Relaxed structures: Cu3Sb with Pb on 2 of 6 Sb sites

The cell and atoms relaxed within their starting symmetry. The learned potential PET-MAD chose the sites of any additives.

The crystal (Cu18Pb2Sb4), relaxed in r2SCAN:
{"group": "P-1", "cell": {"a": 6.644, "b": 6.912, "c": 8.608, "alpha": 78.35, "beta": 81.39, "gamma": 67.44}, "sites": [["Cu", "2i", 0.0078, 0.8809, 0.6404], ["Cu", "2i", 0.1366, 0.1798, 0.0643], ["Cu", "2i", 0.1461, 0.7973, 0.1919], ["Cu", "2i", 0.1642, 0.1687, 0.5841], ["Cu", "2i", 0.1855, 0.5256, 0.4555], ["Cu", "2i", 0.3072, 0.4748, 0.0274], ["Cu", "2i", 0.3297, 0.2134, 0.2861], ["Cu", "2i", 0.4917, 0.5059, 0.7506], ["Cu", "2i", 0.4965, 0.1346, 0.8773], ["Pb", "2i", 0.4065, 0.7994, 0.4518], ["Sb", "2i", 0.0753, 0.4709, 0.7762], ["Sb", "2i", 0.276, 0.8717, 0.8746]]}
